Relaxed structures from a DFT study of the reaction Ga(C2H5)3(g) → Ga(C2H5)2* + C2H5* (dissociative adsorption) at the two atoms of one dimer (bare As and bare As) on clean GaAs(001)-c(4×4)β

They can include metastable forms and reference structures, such as a clean host or a free molecule. Learned potentials proposed many of the starting structures, and made any amorphous part.

A slab (As38C6Ga25H27), relaxed in r2SCAN+rVV10 with the first 28 atoms held:
96
Lattice="11.2954 0 0 0 11.2954 0 0 0 27.5" pbc="T T F"
H 0.589 0.589 6
H 6.237 0.589 6
H 2.235 2.235 6
H 7.882 2.235 6
H 5.058 5.058 6
H 10.706 5.058 6
H 0.589 6.237 6
H 6.237 6.237 6
H 2.235 7.882 6
H 7.882 7.882 6
H 5.058 10.706 6
H 10.706 10.706 6
As 1.412 1.412 6.994
As 7.06 1.412 6.994
As 4.236 4.236 6.994
As 9.883 4.236 6.994
As 1.412 7.06 6.994
As 7.06 7.06 6.994
As 4.236 9.883 6.994
As 9.883 9.883 6.994
Ga 2.824 0 8.406
Ga 8.472 0 8.406
Ga 0 2.824 8.406
Ga 5.648 2.824 8.406
Ga 2.824 5.648 8.406
Ga 8.472 5.648 8.406
Ga 0 8.472 8.406
Ga 5.648 8.472 8.406
As 9.88 1.426 9.819
As 4.22 1.472 9.82
As 1.474 4.219 9.819
As 7.089 4.203 9.815
As 4.203 7.089 9.815
As 9.891 7.112 9.816
As 1.428 9.878 9.819
As 7.109 9.893 9.818
Ga 0.044 0.043 11.25
Ga 5.683 0.059 11.185
Ga 8.545 2.871 11.249
Ga 5.611 5.611 11.181
Ga 0.061 5.688 11.177
Ga 2.895 2.893 11.31
Ga 2.874 8.546 11.251
Ga 8.62 8.622 11.25
As 7.102 7.106 12.403
As 10.015 4.24 12.585
As 4.233 10.017 12.6
As 1.459 1.457 12.656
As 7.104 1.453 12.655
As 1.457 7.103 12.654
As 4.269 4.27 12.803
As 9.983 9.981 12.806
Ga 8.515 5.703 13.743
Ga 5.702 8.516 13.752
Ga 2.856 0.071 14.133
Ga 0.07 2.868 14.112
Ga 8.626 0.264 14.175
Ga 5.601 2.668 14.172
Ga 2.669 5.602 14.175
Ga 0.268 8.624 14.172
As 7.177 4.398 15.28
As 9.833 7.033 15.278
As 4.398 7.177 15.294
As 7.042 9.825 15.283
As 4.192 1.386 15.719
As 10.037 1.561 15.697
As 1.388 4.185 15.713
As 1.549 10.026 15.721
As 6.19 6.179 16.731
As 8.002 7.989 16.672
As 8.914 3.468 16.798
As 10.749 5.291 16.801
As 3.474 8.915 16.816
As 5.303 10.75 16.805
H 9.672 10.689 17.684
H 11.214 8.193 17.919
H 8.056 11.29 18.02
C 8.927 10.807 18.479
C 0.005 8.252 19.01
H 5.911 8.497 19.029
H 9.826 1.375 19.195
Ga 8.449 8.999 19.166
H 0.295 9.281 19.234
H 0.839 7.605 19.299
H 9.757 6.815 19.53
C 9.5 0.404 19.583
C 9.992 7.871 19.702
C 6.608 8.676 19.857
H 6.094 10.783 20.087
H 10.368 11.24 20.064
H 8.763 0.601 20.366
H 6.601 7.758 20.453
C 6.116 9.867 20.684
H 10.1 7.968 20.789
H 5.106 9.709 21.074
H 6.766 10.058 21.542

A slab (As38C6Ga25H27), relaxed in r2SCAN+rVV10 with the first 28 atoms held:
96
Lattice="11.2954 0 0 0 11.2954 0 0 0 27.5" pbc="T T F"
H 0.589 0.589 6
H 6.237 0.589 6
H 2.235 2.235 6
H 7.882 2.235 6
H 5.058 5.058 6
H 10.706 5.058 6
H 0.589 6.237 6
H 6.237 6.237 6
H 2.235 7.882 6
H 7.882 7.882 6
H 5.058 10.706 6
H 10.706 10.706 6
As 1.412 1.412 6.994
As 7.06 1.412 6.994
As 4.236 4.236 6.994
As 9.883 4.236 6.994
As 1.412 7.06 6.994
As 7.06 7.06 6.994
As 4.236 9.883 6.994
As 9.883 9.883 6.994
Ga 2.824 0 8.406
Ga 8.472 0 8.406
Ga 0 2.824 8.406
Ga 5.648 2.824 8.406
Ga 2.824 5.648 8.406
Ga 8.472 5.648 8.406
Ga 0 8.472 8.406
Ga 5.648 8.472 8.406
As 9.88 1.427 9.821
As 4.221 1.471 9.818
As 1.474 4.22 9.819
As 7.088 4.203 9.815
As 4.202 7.09 9.817
As 9.89 7.113 9.813
As 1.429 9.877 9.82
As 7.109 9.892 9.816
Ga 0.046 0.041 11.25
Ga 5.683 0.056 11.181
Ga 5.612 5.611 11.183
Ga 0.062 5.693 11.172
Ga 8.62 8.621 11.249
Ga 2.896 2.892 11.307
Ga 8.545 2.874 11.252
Ga 2.873 8.546 11.256
As 7.104 7.107 12.405
As 10.015 4.252 12.582
As 4.235 10.016 12.602
As 7.104 1.448 12.651
As 1.463 1.455 12.653
As 1.451 7.104 12.658
As 4.268 4.267 12.802
As 9.984 9.976 12.806
Ga 8.521 5.715 13.752
Ga 5.705 8.514 13.755
Ga 2.858 0.071 14.135
Ga 0.071 2.875 14.095
Ga 8.627 0.259 14.169
Ga 5.6 2.661 14.167
Ga 2.666 5.6 14.172
Ga 0.262 8.622 14.183
As 7.178 4.386 15.261
As 9.818 7.038 15.316
As 4.396 7.171 15.288
As 7.046 9.816 15.293
As 4.195 1.385 15.724
As 10.046 1.561 15.673
As 1.387 4.179 15.706
As 1.553 10.025 15.724
As 6.175 6.147 16.719
As 7.971 7.981 16.713
As 8.909 3.451 16.782
As 10.745 5.268 16.804
As 3.477 8.908 16.814
As 5.307 10.743 16.805
H 10.025 10.504 17.529
H 8.447 11.223 17.817
H 0.071 8.096 17.901
C 9.292 10.73 18.311
H 10.289 1.3 18.878
C 0.15 8.066 18.993
H 5.636 7.672 19.139
H 0.927 7.334 19.238
Ga 8.676 9.049 19.176
C 9.915 0.379 19.342
H 0.522 9.049 19.294
H 9.79 6.726 19.416
C 10.103 7.749 19.651
H 6.37 9.942 19.842
H 10.763 11.212 19.854
H 9.193 0.673 20.108
C 6.093 7.812 20.124
C 6.954 9.073 20.159
H 6.675 6.909 20.333
H 10.202 7.774 20.743
H 5.272 7.846 20.846
H 7.255 9.278 21.195

A slab (As38C6Ga25H27), relaxed in r2SCAN+rVV10 with the first 28 atoms held:
96
Lattice="11.2954 0 0 0 11.2954 0 0 0 27.5" pbc="T T F"
H 0.589 0.589 6
H 6.237 0.589 6
H 2.235 2.235 6
H 7.882 2.235 6
H 5.058 5.058 6
H 10.706 5.058 6
H 0.589 6.237 6
H 6.237 6.237 6
H 2.235 7.882 6
H 7.882 7.882 6
H 5.058 10.706 6
H 10.706 10.706 6
As 1.412 1.412 6.994
As 7.06 1.412 6.994
As 4.236 4.236 6.994
As 9.883 4.236 6.994
As 1.412 7.06 6.994
As 7.06 7.06 6.994
As 4.236 9.883 6.994
As 9.883 9.883 6.994
Ga 2.824 0 8.406
Ga 8.472 0 8.406
Ga 0 2.824 8.406
Ga 5.648 2.824 8.406
Ga 2.824 5.648 8.406
Ga 8.472 5.648 8.406
Ga 0 8.472 8.406
Ga 5.648 8.472 8.406
As 9.878 1.428 9.818
As 4.219 1.474 9.82
As 1.472 4.221 9.819
As 7.09 4.203 9.816
As 4.202 7.09 9.814
As 9.893 7.109 9.818
As 1.427 9.879 9.82
As 7.112 9.891 9.815
Ga 0.042 0.045 11.248
Ga 5.688 0.059 11.176
Ga 5.612 5.613 11.18
Ga 0.058 5.683 11.185
Ga 2.892 2.896 11.31
Ga 8.547 2.873 11.252
Ga 2.872 8.545 11.251
Ga 8.622 8.621 11.251
As 7.105 7.106 12.404
As 10.018 4.23 12.6
As 4.243 10.014 12.588
As 1.456 1.459 12.654
As 7.104 1.453 12.653
As 1.451 7.106 12.655
As 4.27 4.272 12.8
As 9.981 9.985 12.806
Ga 8.517 5.704 13.747
Ga 5.707 8.517 13.752
Ga 2.868 0.071 14.11
Ga 0.071 2.852 14.135
Ga 8.624 0.267 14.176
Ga 5.602 2.67 14.167
Ga 2.669 5.603 14.169
Ga 0.265 8.631 14.175
As 7.175 4.397 15.281
As 9.823 7.045 15.281
As 4.392 7.182 15.285
As 7.038 9.83 15.294
As 4.185 1.393 15.703
As 10.021 1.55 15.73
As 1.391 4.191 15.714
As 1.561 10.042 15.699
As 6.171 6.175 16.725
As 7.98 7.977 16.682
As 8.912 3.488 16.81
As 10.758 5.308 16.795
As 3.468 8.924 16.805
As 5.294 10.767 16.801
H 10.47 9.819 17.613
H 11.26 8.305 18.018
C 10.684 9.136 18.444
H 5.837 8.637 19.044
H 1.144 10.281 19.07
H 7.519 10.582 19.067
Ga 8.959 8.454 19.165
H 9.457 5.919 19.412
C 0.221 9.871 19.496
H 7.75 6.234 19.676
C 7.577 9.744 19.771
C 8.756 6.609 19.889
H 10.964 10.709 19.93
C 6.205 9.103 19.967
H 0.51 9.211 20.318
H 5.44 9.821 20.281
H 6.237 8.308 20.717
H 7.922 10.18 20.716
C 8.99 6.631 21.405
H 10.003 6.96 21.652
H 8.854 5.644 21.856
H 8.3 7.314 21.908
